Relaxed structures from a DFT study of Bi at the Σ5 (310)[001] symmetric tilt grain boundary in fcc Cu

They can include metastable forms and reference structures, such as a clean host or a free molecule. Learned potentials proposed many of the starting structures, and made any amorphous part.

A periodic cell (Cu160), relaxed in r2SCAN with the first 24 atoms held:
160
Lattice="7.1513 5.6536 0 -7.1513 5.6536 0 0 0 23.2678" pbc="T T T"
Cu 0.894 0.896 0
Cu -4.469 4.713 0
Cu -0.894 4.713 0
Cu 2.682 4.714 0
Cu -2.682 6.549 0
Cu 0.894 6.549 0
Cu 4.47 6.549 0
Cu -0.894 10.367 0
Cu -2.681 3.13 1.147
Cu 0.894 3.131 1.147
Cu -2.682 8.784 1.147
Cu 0.894 8.784 1.147
Cu -0.894 1.404 1.563
Cu -4.469 7.059 1.563
Cu -0.894 7.058 1.563
Cu 2.682 7.058 1.563
Cu -0.894 1.404 21.704
Cu -4.469 7.059 21.704
Cu -0.894 7.058 21.704
Cu 2.682 7.058 21.704
Cu -2.681 3.13 22.12
Cu 0.894 3.131 22.12
Cu -2.682 8.784 22.12
Cu 0.894 8.784 22.12
Cu 0.887 5.35 2.099
Cu 4.463 5.35 2.097
Cu -6.263 5.351 2.096
Cu -2.689 5.35 2.1
Cu -4.475 3.685 2.705
Cu -0.901 3.682 2.708
Cu 2.675 3.683 2.707
Cu -0.9 9.339 2.704
Cu 0.883 1.939 3.288
Cu -2.692 7.595 3.286
Cu 0.884 7.593 3.287
Cu 4.459 7.591 3.286
Cu -4.483 5.913 3.827
Cu -0.907 5.912 3.825
Cu 2.668 5.911 3.825
Cu 6.245 5.912 3.823
Cu -2.696 4.213 4.393
Cu 0.877 4.213 4.39
Cu 4.455 4.216 4.388
Cu 0.882 9.873 4.385
Cu -0.917 2.508 4.973
Cu 2.667 2.514 4.969
Cu -0.909 8.171 4.964
Cu 2.669 8.165 4.964
Cu 0.873 0.812 5.534
Cu -2.701 6.466 5.526
Cu 0.873 6.46 5.529
Cu 4.45 6.46 5.532
Cu -4.484 4.769 6.09
Cu -0.919 4.762 6.087
Cu 2.661 4.767 6.089
Cu -0.914 10.432 6.087
Cu 0.878 8.725 6.639
Cu -2.715 3.057 6.677
Cu 0.867 3.062 6.655
Cu -2.7 8.725 6.656
Cu -0.936 1.37 7.247
Cu -4.485 7.026 7.231
Cu -0.922 7.016 7.218
Cu 2.658 7.012 7.223
Cu -6.27 5.33 7.782
Cu -2.707 5.324 7.781
Cu 0.857 5.311 7.788
Cu 4.438 5.328 7.803
Cu -0.929 3.628 8.344
Cu 2.652 3.64 8.334
Cu -0.901 9.299 8.319
Cu -4.511 3.624 8.362
Cu 0.863 1.902 8.921
Cu -2.689 7.549 8.922
Cu 0.859 7.554 8.873
Cu 4.379 7.551 8.992
Cu -4.485 5.905 9.516
Cu -0.922 5.889 9.524
Cu 2.61 5.881 9.505
Cu 6.246 5.878 9.488
Cu 4.463 4.132 10.043
Cu -2.73 4.203 9.997
Cu 0.83 4.173 10.068
Cu 0.909 9.889 10.059
Cu -0.926 2.425 10.509
Cu 2.653 2.463 10.475
Cu -0.854 8.127 10.466
Cu 2.428 8.061 10.63
Cu 4.468 6.259 11.331
Cu 0.929 0.884 11.594
Cu -0.982 4.688 11.649
Cu 2.632 4.692 11.588
Cu 0.767 6.464 11.611
Cu -2.671 6.653 11.625
Cu -0.845 10.355 11.611
Cu -4.412 4.746 11.666
Cu -2.916 2.8 12.006
Cu 2.638 2.548 12.777
Cu -0.678 2.557 12.83
Cu -0.862 8.208 12.765
Cu 4.468 4.274 13.149
Cu 0.945 4.363 13.225
Cu 0.93 9.922 13.174
Cu -2.633 4.593 13.389
Cu 2.786 6.153 13.549
Cu -0.773 6.048 13.743
Cu 6.289 5.98 13.703
Cu -4.536 6.014 13.753
Cu -2.615 2.087 14.322
Cu -2.676 7.625 14.301
Cu 1 7.692 14.265
Cu 0.946 2.033 14.44
Cu -4.429 3.736 14.849
Cu 2.73 3.776 14.902
Cu -0.88 9.385 14.89
Cu -0.837 3.801 14.953
Cu 4.494 5.448 15.403
Cu 0.983 5.47 15.449
Cu -6.245 5.402 15.456
Cu -2.657 5.476 15.565
Cu -0.872 1.466 16.018
Cu -0.846 7.127 16.011
Cu 2.742 7.128 15.976
Cu -4.443 7.126 16.055
Cu -2.655 3.172 16.598
Cu 0.931 3.191 16.629
Cu -2.654 8.81 16.583
Cu 0.935 8.797 16.566
Cu -0.878 10.498 17.147
Cu -4.46 4.847 17.166
Cu -0.852 4.876 17.189
Cu 2.727 4.862 17.166
Cu 0.906 0.886 17.717
Cu 0.937 6.541 17.72
Cu 4.497 6.536 17.71
Cu -2.657 6.555 17.76
Cu -0.877 2.586 18.289
Cu 2.702 2.586 18.305
Cu -0.865 8.23 18.282
Cu 2.707 8.227 18.281
Cu -2.668 4.277 18.869
Cu 0.917 4.28 18.886
Cu 4.494 4.267 18.869
Cu 0.907 9.919 18.856
Cu -4.464 5.957 19.435
Cu -0.872 5.962 19.446
Cu 2.707 5.957 19.437
Cu 6.271 5.955 19.426
Cu 0.901 1.978 19.973
Cu -2.668 7.633 19.983
Cu 0.91 7.629 19.972
Cu 4.484 7.631 19.97
Cu -4.464 3.708 20.557
Cu -0.889 3.713 20.564
Cu 2.692 3.714 20.569
Cu -0.884 9.361 20.559
Cu -6.253 5.364 21.161
Cu -2.679 5.365 21.164
Cu 0.905 5.366 21.169
Cu 4.483 5.365 21.165

A periodic cell (BiCu159), relaxed in r2SCAN with the first 24 atoms held:
160
Lattice="7.1513 5.6536 0 -7.1513 5.6536 0 0 0 23.2678" pbc="T T T"
Cu 0.894 0.896 0
Cu -4.469 4.713 0
Cu -0.894 4.713 0
Cu 2.682 4.714 0
Cu -2.682 6.549 0
Cu 0.894 6.549 0
Cu 4.47 6.549 0
Cu -0.894 10.367 0
Cu -2.681 3.13 1.147
Cu 0.894 3.131 1.147
Cu -2.682 8.784 1.147
Cu 0.894 8.784 1.147
Cu -0.894 1.404 1.563
Cu -4.469 7.059 1.563
Cu -0.894 7.058 1.563
Cu 2.682 7.058 1.563
Cu -0.894 1.404 21.704
Cu -4.469 7.059 21.704
Cu -0.894 7.058 21.704
Cu 2.682 7.058 21.704
Cu -2.681 3.13 22.12
Cu 0.894 3.131 22.12
Cu -2.682 8.784 22.12
Cu 0.894 8.784 22.12
Cu -6.256 5.357 2.086
Cu -2.681 5.357 2.092
Cu 0.893 5.357 2.085
Cu 4.47 5.356 2.088
Cu -4.468 3.697 2.692
Cu -0.895 3.698 2.692
Cu 2.681 3.698 2.689
Cu -0.891 9.351 2.69
Cu 0.894 1.956 3.277
Cu -2.681 7.607 3.273
Cu 0.895 7.609 3.278
Cu 4.468 7.605 3.274
Cu -4.469 5.933 3.812
Cu -0.893 5.933 3.811
Cu 2.68 5.931 3.809
Cu 6.26 5.929 3.81
Cu -2.682 4.237 4.369
Cu 0.892 4.244 4.36
Cu 4.471 4.239 4.362
Cu 0.897 9.897 4.363
Cu -0.899 2.541 4.945
Cu 2.688 2.546 4.943
Cu -0.898 8.199 4.943
Cu 2.689 8.194 4.947
Cu 0.889 0.84 5.507
Cu -2.68 6.493 5.509
Cu 0.9 6.495 5.507
Cu 4.47 6.486 5.501
Cu -4.457 4.8 6.065
Cu -0.903 4.804 6.064
Cu 2.692 4.805 6.065
Cu -0.901 10.455 6.067
Cu -2.678 3.094 6.646
Cu 0.892 3.121 6.598
Cu -2.683 8.78 6.636
Cu 0.898 8.772 6.6
Cu -0.923 1.404 7.199
Cu -4.477 7.062 7.177
Cu -0.883 7.065 7.179
Cu 2.715 7.059 7.202
Cu -6.255 5.368 7.74
Cu 0.892 5.375 7.742
Cu -2.678 5.339 7.777
Cu 4.471 5.395 7.786
Cu -4.451 3.686 8.326
Cu -0.907 3.685 8.326
Cu 2.629 3.761 8.355
Cu -0.841 9.409 8.355
Cu 0.854 1.981 8.775
Cu 0.935 7.641 8.781
Cu 4.471 7.598 8.989
Bi -2.688 7.653 9.328
Cu -4.605 5.896 9.518
Cu -0.754 5.904 9.524
Cu 2.61 6.001 9.544
Cu 6.332 5.997 9.536
Cu 0.88 4.302 10.05
Cu -2.68 4.224 10.092
Cu 4.474 4.546 10.106
Cu 0.907 9.959 10.055
Cu -0.794 2.536 10.509
Cu 2.586 8.196 10.509
Cu 2.204 2.447 10.656
Cu -0.432 8.115 10.653
Cu 2.674 4.708 11.654
Cu -4.471 4.758 11.667
Cu -0.886 4.751 11.666
Cu 4.463 6.611 11.668
Cu -0.883 10.374 11.659
Cu 0.838 0.854 11.904
Cu 0.955 6.511 11.882
Cu -2.677 6.495 12.037
Cu -0.915 2.502 12.814
Cu 2.708 8.16 12.814
Cu 2.736 2.503 12.878
Cu -0.937 8.161 12.88
Cu -2.678 4.209 13.244
Cu 0.906 4.194 13.24
Cu 4.472 4.244 13.241
Cu 0.889 9.851 13.242
Cu -4.481 5.908 13.806
Cu -0.876 5.908 13.803
Cu 2.694 5.918 13.772
Cu 6.249 5.918 13.779
Cu 0.889 1.931 14.382
Cu -2.677 7.587 14.446
Cu 0.905 7.585 14.381
Cu 4.472 7.583 14.386
Cu -4.467 3.665 14.968
Cu -0.891 3.664 14.967
Cu 2.688 3.68 14.99
Cu -0.898 9.334 14.992
Cu -6.259 5.347 15.501
Cu -2.678 5.341 15.511
Cu 0.901 5.346 15.5
Cu 4.471 5.352 15.509
Cu -0.893 1.386 16.065
Cu -4.477 7.043 16.077
Cu -0.88 7.042 16.077
Cu 2.686 7.038 16.064
Cu -2.679 3.088 16.643
Cu 0.893 3.088 16.642
Cu 0.899 8.743 16.641
Cu -2.68 8.748 16.665
Cu -4.471 4.791 17.205
Cu -0.89 4.79 17.204
Cu 2.681 4.793 17.215
Cu -0.891 10.449 17.216
Cu 0.892 0.826 17.758
Cu -2.679 6.481 17.755
Cu 0.899 6.479 17.758
Cu 4.472 6.481 17.759
Cu -0.894 2.529 18.321
Cu 2.678 2.53 18.328
Cu -0.889 8.184 18.327
Cu 2.683 8.183 18.32
Cu -2.681 4.231 18.897
Cu 0.892 4.231 18.901
Cu 4.471 4.234 18.906
Cu 0.896 9.884 18.9
Cu -4.468 5.923 19.456
Cu -0.894 5.923 19.456
Cu 2.683 5.925 19.462
Cu 6.258 5.925 19.462
Cu 0.893 1.948 19.992
Cu -2.681 7.602 19.989
Cu 0.896 7.602 19.991
Cu 4.47 7.603 19.99
Cu -4.469 3.693 20.576
Cu -0.896 3.693 20.575
Cu 2.681 3.695 20.578
Cu -0.893 9.348 20.579
Cu -6.254 5.355 21.179
Cu -2.681 5.355 21.177
Cu 0.893 5.355 21.18
Cu 4.471 5.355 21.181

A slab (BiCu160), relaxed in r2SCAN with the first 24 atoms held:
161
Lattice="7.1513 5.6536 0 -7.1513 5.6536 0 0 0 35.08" pbc="T T F"
Cu -0.896 1.426 16.55
Cu -4.472 7.081 16.55
Cu -0.896 7.08 16.55
Cu 2.679 7.08 16.55
Cu -2.684 3.153 16.962
Cu 0.891 3.153 16.962
Cu -2.684 8.807 16.962
Cu 0.891 8.807 16.962
Cu 0.891 0.918 18.105
Cu -4.472 4.739 18.09
Cu -0.896 4.739 18.09
Cu 2.679 4.74 18.09
Cu -2.684 6.572 18.105
Cu 0.891 6.572 18.105
Cu 4.467 6.572 18.105
Cu -0.896 10.393 18.09
Cu -2.684 3.146 19.253
Cu 0.891 3.147 19.253
Cu -2.684 8.8 19.253
Cu 0.891 8.8 19.253
Cu -0.896 1.416 19.671
Cu -4.472 7.071 19.671
Cu -0.896 7.07 19.671
Cu 2.679 7.07 19.671
Cu -4.465 4.873 6.498
Cu -0.89 4.873 6.498
Cu 2.686 4.873 6.498
Cu -0.889 10.527 6.498
Cu 0.898 0.873 7.002
Cu -2.677 6.527 7.001
Cu 0.898 6.527 7.002
Cu 4.474 6.526 7.002
Cu -0.89 2.56 7.478
Cu 2.686 2.56 7.478
Cu -0.89 8.214 7.479
Cu 2.686 8.214 7.479
Cu -2.677 4.226 8.013
Cu 0.898 4.226 8.013
Cu 4.474 4.226 8.013
Cu 0.899 9.88 8.014
Cu -4.466 5.981 8.637
Cu -0.89 5.981 8.637
Cu 2.685 5.981 8.637
Cu 6.261 5.981 8.637
Cu 0.897 2.028 9.195
Cu -2.679 7.681 9.194
Cu 0.897 7.681 9.194
Cu 4.473 7.681 9.194
Cu -4.467 3.709 9.752
Cu -0.892 3.709 9.752
Cu 2.684 3.709 9.752
Cu -0.891 9.363 9.751
Cu -6.255 5.392 10.313
Cu -2.679 5.392 10.313
Cu 0.896 5.392 10.313
Cu 4.472 5.392 10.313
Cu -0.891 1.436 10.885
Cu -4.468 7.089 10.885
Cu -0.891 7.089 10.885
Cu 2.684 7.09 10.885
Cu -2.68 3.132 11.454
Cu 0.895 3.132 11.456
Cu -2.68 8.786 11.454
Cu 0.896 8.786 11.454
Cu -4.468 4.826 12.018
Cu -0.892 4.827 12.018
Cu 2.684 4.827 12.018
Cu -0.892 10.48 12.018
Cu 0.895 0.862 12.58
Cu -2.68 6.516 12.579
Cu 0.895 6.516 12.579
Cu 4.471 6.516 12.578
Cu -0.894 2.562 13.145
Cu 2.683 2.562 13.144
Cu -0.894 8.216 13.145
Cu 2.683 8.216 13.145
Cu -2.682 4.261 13.718
Cu 0.893 4.262 13.72
Cu 4.469 4.261 13.718
Cu 0.893 9.914 13.719
Cu -4.471 5.954 14.285
Cu -0.895 5.954 14.286
Cu 2.68 5.954 14.285
Cu 6.256 5.955 14.285
Cu 0.892 1.978 14.824
Cu -2.683 7.631 14.825
Cu 0.892 7.631 14.824
Cu 4.468 7.631 14.824
Cu -4.472 3.717 15.404
Cu -0.896 3.716 15.403
Cu 2.68 3.717 15.404
Cu -0.896 9.372 15.403
Cu -6.259 5.38 16.005
Cu -2.684 5.379 16.005
Cu 0.893 5.379 16.007
Cu 4.467 5.379 16.006
Cu -6.259 5.374 20.201
Cu -2.686 5.374 20.2
Cu 0.89 5.37 20.198
Cu 4.469 5.374 20.2
Cu -4.473 3.711 20.802
Cu -0.898 3.714 20.806
Cu 2.681 3.715 20.803
Cu -0.896 9.366 20.801
Cu 0.893 1.971 21.395
Cu -2.682 7.624 21.392
Cu 0.892 7.622 21.393
Cu 4.467 7.625 21.393
Cu -4.473 5.943 21.936
Cu -0.892 5.947 21.929
Cu 2.679 5.947 21.926
Cu 6.258 5.944 21.934
Cu -2.685 4.259 22.489
Cu 0.894 4.257 22.491
Cu 4.472 4.257 22.488
Cu 0.893 9.908 22.489
Cu -0.894 2.558 23.062
Cu 2.682 2.558 23.063
Cu -0.891 8.214 23.07
Cu 2.679 8.214 23.068
Cu 0.893 0.86 23.643
Cu -2.68 6.512 23.63
Cu 0.894 6.511 23.643
Cu 4.469 6.511 23.631
Cu -4.475 4.822 24.203
Cu -0.898 4.821 24.189
Cu 2.687 4.822 24.191
Cu -0.889 10.475 24.202
Cu -2.684 3.124 24.753
Cu 0.895 3.128 24.76
Cu -2.679 8.779 24.75
Cu 0.895 8.779 24.77
Cu -0.896 1.438 25.331
Cu -4.465 7.091 25.331
Cu -0.891 7.083 25.327
Cu 2.681 7.082 25.328
Cu -6.256 5.405 25.907
Cu -2.696 5.409 25.892
Cu 0.896 5.401 25.9
Cu 4.486 5.411 25.892
Cu -4.476 3.705 26.441
Cu -0.901 3.713 26.439
Cu 2.693 3.715 26.438
Cu -0.883 9.359 26.442
Cu 0.898 2 27.01
Cu -2.675 7.617 27.043
Cu 4.472 7.617 27.045
Cu 0.897 7.617 27.071
Cu -4.433 5.932 27.639
Cu -0.9 5.938 27.6
Cu 2.694 5.938 27.601
Cu 6.231 5.933 27.64
Cu -2.665 4.239 28.075
Cu 4.46 4.241 28.075
Cu 0.897 4.266 28.091
Cu 0.898 9.889 28.157
Cu -0.912 2.601 28.622
Cu 2.709 2.604 28.62
Cu -0.911 8.242 28.579
Cu 2.705 8.243 28.579
Bi 0.902 0.868 29.65

A slab (BiCu159), relaxed in r2SCAN with the first 24 atoms held:
160
Lattice="7.1513 5.6536 0 -7.1513 5.6536 0 0 0 35.08" pbc="T T F"
Cu -0.896 1.426 16.55
Cu -4.472 7.081 16.55
Cu -0.896 7.08 16.55
Cu 2.679 7.08 16.55
Cu -2.684 3.153 16.962
Cu 0.891 3.153 16.962
Cu -2.684 8.807 16.962
Cu 0.891 8.807 16.962
Cu 0.891 0.918 18.105
Cu -4.472 4.739 18.09
Cu -0.896 4.739 18.09
Cu 2.679 4.74 18.09
Cu -2.684 6.572 18.105
Cu 0.891 6.572 18.105
Cu 4.467 6.572 18.105
Cu -0.896 10.393 18.09
Cu -2.684 3.146 19.253
Cu 0.891 3.147 19.253
Cu -2.684 8.8 19.253
Cu 0.891 8.8 19.253
Cu -0.896 1.416 19.671
Cu -4.472 7.071 19.671
Cu -0.896 7.07 19.671
Cu 2.679 7.07 19.671
Cu -4.465 4.875 6.496
Cu -0.89 4.874 6.498
Cu 2.685 4.875 6.495
Cu -0.89 10.527 6.497
Cu 0.899 0.874 7
Cu -2.677 6.528 7
Cu 0.898 6.528 7
Cu 4.474 6.527 6.999
Cu -0.89 2.561 7.478
Cu 2.686 2.561 7.477
Cu -0.89 8.214 7.476
Cu 2.686 8.215 7.476
Cu -2.678 4.227 8.012
Cu 0.899 4.228 8.012
Cu 4.473 4.228 8.011
Cu 0.898 9.881 8.011
Cu -4.466 5.982 8.635
Cu -0.89 5.982 8.636
Cu 2.685 5.982 8.634
Cu 6.261 5.982 8.635
Cu 0.897 2.028 9.192
Cu -2.679 7.682 9.193
Cu 0.897 7.682 9.193
Cu 4.472 7.682 9.192
Cu -0.892 9.364 9.749
Cu -4.467 3.711 9.75
Cu -0.892 3.71 9.751
Cu 2.684 3.711 9.751
Cu -6.255 5.393 10.311
Cu -2.68 5.393 10.312
Cu 0.896 5.393 10.312
Cu 4.471 5.393 10.311
Cu -0.892 1.437 10.883
Cu -4.467 7.091 10.883
Cu -0.892 7.091 10.884
Cu 2.683 7.09 10.883
Cu -2.681 3.132 11.454
Cu 0.896 3.133 11.453
Cu -2.68 8.787 11.454
Cu 0.895 8.787 11.454
Cu -4.468 4.828 12.018
Cu -0.892 4.828 12.017
Cu 2.684 4.828 12.019
Cu -0.892 10.481 12.016
Cu 0.895 0.863 12.578
Cu -2.681 6.516 12.578
Cu 0.895 6.517 12.578
Cu 4.47 6.516 12.578
Cu -0.893 2.562 13.143
Cu 2.682 2.563 13.145
Cu -0.894 8.217 13.145
Cu 2.682 8.216 13.144
Cu -2.682 4.261 13.718
Cu 0.893 4.262 13.718
Cu 4.469 4.261 13.72
Cu 0.893 9.915 13.719
Cu -4.471 5.955 14.286
Cu -0.896 5.954 14.285
Cu 2.68 5.955 14.286
Cu 6.255 5.954 14.283
Cu 0.891 1.977 14.824
Cu -2.683 7.631 14.824
Cu 0.892 7.631 14.824
Cu 4.468 7.63 14.824
Cu -4.472 3.717 15.403
Cu -0.896 3.716 15.403
Cu 2.679 3.718 15.404
Cu -0.896 9.371 15.404
Cu -6.259 5.379 16.005
Cu -2.683 5.378 16.006
Cu 0.892 5.378 16.007
Cu 4.469 5.379 16.006
Cu -6.261 5.374 20.203
Cu -2.685 5.373 20.199
Cu 0.892 5.372 20.201
Cu 4.467 5.374 20.203
Cu -4.471 3.713 20.802
Cu -0.897 3.711 20.803
Cu 2.678 3.712 20.803
Cu -0.896 9.365 20.807
Cu 0.89 1.971 21.392
Cu -2.682 7.623 21.393
Cu 0.89 7.623 21.393
Cu 4.47 7.625 21.393
Cu -4.47 5.947 21.933
Cu -0.895 5.945 21.929
Cu 2.68 5.947 21.934
Cu 6.257 5.945 21.942
Cu -2.68 4.256 22.49
Cu 0.892 4.256 22.488
Cu 4.471 4.254 22.483
Cu 0.893 9.906 22.484
Cu -0.894 2.558 23.073
Cu 2.684 2.559 23.063
Cu -0.895 8.214 23.075
Cu 2.68 8.213 23.063
Cu 0.898 0.858 23.639
Cu -2.678 6.515 23.638
Cu 0.89 6.516 23.638
Cu 4.466 6.511 23.638
Cu -4.469 4.818 24.186
Cu -0.894 4.822 24.196
Cu 2.681 4.819 24.187
Cu -0.893 10.472 24.204
Cu -2.682 3.118 24.758
Cu 0.895 3.118 24.76
Cu -2.678 8.781 24.763
Cu 0.891 8.782 24.764
Cu -0.892 1.434 25.34
Cu -4.457 7.096 25.333
Cu -0.893 7.095 25.344
Cu 2.671 7.096 25.333
Cu -6.253 5.406 25.889
Cu -2.68 5.403 25.882
Cu 0.894 5.402 25.881
Cu 4.468 5.406 25.889
Cu -4.471 3.708 26.435
Cu -0.893 3.711 26.435
Cu 2.688 3.709 26.434
Cu -0.892 9.359 26.47
Cu 0.905 1.948 27.067
Cu -2.666 7.615 27.069
Cu 0.882 7.614 27.068
Cu 4.465 7.602 27.067
Cu -4.458 5.944 27.591
Cu -0.891 5.913 27.618
Cu 2.675 5.944 27.588
Cu 6.26 5.953 27.602
Cu -2.69 4.244 28.071
Cu 0.907 4.245 28.07
Cu 4.448 4.293 28.1
Cu 0.921 9.945 28.1
Cu -0.891 2.609 28.574
Cu 2.685 2.603 28.58
Cu 2.684 8.254 28.579
Bi -0.893 8.192 29.154

A slab (BiCu159), relaxed in r2SCAN with the first 24 atoms held:
160
Lattice="7.1513 5.6536 0 -7.1513 5.6536 0 0 0 35.08" pbc="T T F"
Cu -0.896 1.426 16.55
Cu -4.472 7.081 16.55
Cu -0.896 7.08 16.55
Cu 2.679 7.08 16.55
Cu -2.684 3.153 16.962
Cu 0.891 3.153 16.962
Cu -2.684 8.807 16.962
Cu 0.891 8.807 16.962
Cu 0.891 0.918 18.105
Cu -4.472 4.739 18.09
Cu -0.896 4.739 18.09
Cu 2.679 4.74 18.09
Cu -2.684 6.572 18.105
Cu 0.891 6.572 18.105
Cu 4.467 6.572 18.105
Cu -0.896 10.393 18.09
Cu -2.684 3.146 19.253
Cu 0.891 3.147 19.253
Cu -2.684 8.8 19.253
Cu 0.891 8.8 19.253
Cu -0.896 1.416 19.671
Cu -4.472 7.071 19.671
Cu -0.896 7.07 19.671
Cu 2.679 7.07 19.671
Bi -2.68 6.741 6.161
Cu -4.539 4.803 6.49
Cu -0.819 4.806 6.493
Cu 2.671 4.893 6.502
Cu -0.878 10.545 6.5
Cu 0.898 0.872 7.008
Cu 0.896 6.527 7.01
Cu 4.473 6.539 7.007
Cu -0.872 2.547 7.498
Cu 2.648 2.597 7.484
Cu 2.668 8.2 7.499
Cu -0.856 8.251 7.482
Cu -2.679 4.231 7.988
Cu 0.905 4.228 8.049
Cu 4.472 4.251 8.025
Cu 0.889 9.882 8.047
Cu -4.436 5.981 8.614
Cu -0.922 5.982 8.617
Cu 2.681 5.978 8.647
Cu 6.263 5.978 8.646
Cu -2.679 7.659 9.149
Cu 0.907 2.014 9.21
Cu 0.887 7.669 9.211
Cu 4.472 7.687 9.196
Cu -4.463 3.71 9.749
Cu -0.896 3.71 9.748
Cu 2.692 3.703 9.76
Cu -0.899 9.358 9.759
Cu -6.243 5.394 10.314
Cu -2.68 5.388 10.306
Cu 0.884 5.395 10.314
Cu 4.473 5.397 10.318
Cu -0.891 1.435 10.888
Cu -4.457 7.086 10.884
Cu -0.901 7.087 10.884
Cu 2.685 7.09 10.89
Cu -2.68 8.78 11.441
Cu -2.68 3.133 11.458
Cu 0.896 3.133 11.456
Cu 0.896 8.786 11.456
Cu -4.465 4.825 12.02
Cu -0.895 4.825 12.02
Cu 2.679 4.829 12.017
Cu -0.888 10.482 12.017
Cu 0.899 0.863 12.581
Cu -2.681 6.514 12.58
Cu 0.891 6.517 12.58
Cu 4.47 6.517 12.582
Cu -0.893 2.562 13.145
Cu 2.684 2.564 13.145
Cu -0.895 8.216 13.145
Cu 2.681 8.216 13.146
Cu -2.683 4.261 13.724
Cu 0.895 4.261 13.718
Cu 4.469 4.26 13.707
Cu 0.891 9.915 13.72
Cu -4.47 5.954 14.285
Cu -0.895 5.953 14.285
Cu 2.681 5.954 14.284
Cu 6.255 5.955 14.284
Cu 0.892 1.978 14.824
Cu -2.683 7.631 14.823
Cu 0.892 7.632 14.825
Cu 4.467 7.631 14.825
Cu -4.472 3.718 15.405
Cu -0.895 3.717 15.404
Cu 2.681 3.719 15.405
Cu -0.897 9.373 15.404
Cu -6.258 5.38 16.004
Cu -2.682 5.38 16.008
Cu 0.892 5.38 16.005
Cu 4.468 5.379 16.004
Cu -6.261 5.373 20.2
Cu -2.684 5.373 20.199
Cu 0.892 5.373 20.201
Cu 4.467 5.374 20.201
Cu -4.472 3.714 20.8
Cu -0.896 3.713 20.801
Cu 2.679 3.713 20.801
Cu -0.897 9.367 20.801
Cu 0.893 1.97 21.392
Cu -2.683 7.623 21.391
Cu 0.892 7.623 21.392
Cu 4.468 7.624 21.393
Cu -4.47 5.945 21.931
Cu -0.894 5.945 21.932
Cu 2.682 5.944 21.933
Cu 6.257 5.945 21.933
Cu -2.682 4.256 22.488
Cu 0.894 4.255 22.488
Cu 4.47 4.255 22.489
Cu 0.893 9.909 22.488
Cu -0.893 2.561 23.066
Cu 2.682 2.56 23.067
Cu -0.894 8.214 23.067
Cu 2.681 8.214 23.066
Cu 0.894 0.86 23.637
Cu -2.682 6.513 23.636
Cu 0.893 6.513 23.636
Cu 4.469 6.513 23.638
Cu -4.47 4.822 24.195
Cu -0.894 4.822 24.195
Cu 2.681 4.822 24.196
Cu -0.895 10.476 24.196
Cu -2.682 3.127 24.761
Cu 0.894 3.127 24.763
Cu -2.682 8.78 24.763
Cu 0.893 8.78 24.763
Cu -0.893 1.441 25.332
Cu -4.469 7.095 25.333
Cu -0.894 7.094 25.333
Cu 2.681 7.095 25.332
Cu -6.257 5.412 25.892
Cu -2.682 5.412 25.892
Cu 0.894 5.412 25.892
Cu 4.47 5.412 25.893
Cu -4.468 3.712 26.442
Cu -0.892 3.713 26.442
Cu 2.684 3.712 26.443
Cu -0.893 9.366 26.443
Cu 0.897 1.958 27.067
Cu -2.679 7.611 27.068
Cu 0.896 7.611 27.067
Cu 4.472 7.611 27.066
Cu -4.468 5.944 27.606
Cu -0.892 5.944 27.607
Cu 2.683 5.944 27.606
Cu 6.259 5.944 27.606
Cu -2.679 4.256 28.079
Cu 0.896 4.256 28.08
Cu 4.472 4.256 28.08
Cu 0.896 9.91 28.079
Cu -0.892 2.603 28.581
Cu 2.684 2.604 28.582
Cu -0.891 8.257 28.582
Cu 2.684 8.257 28.581
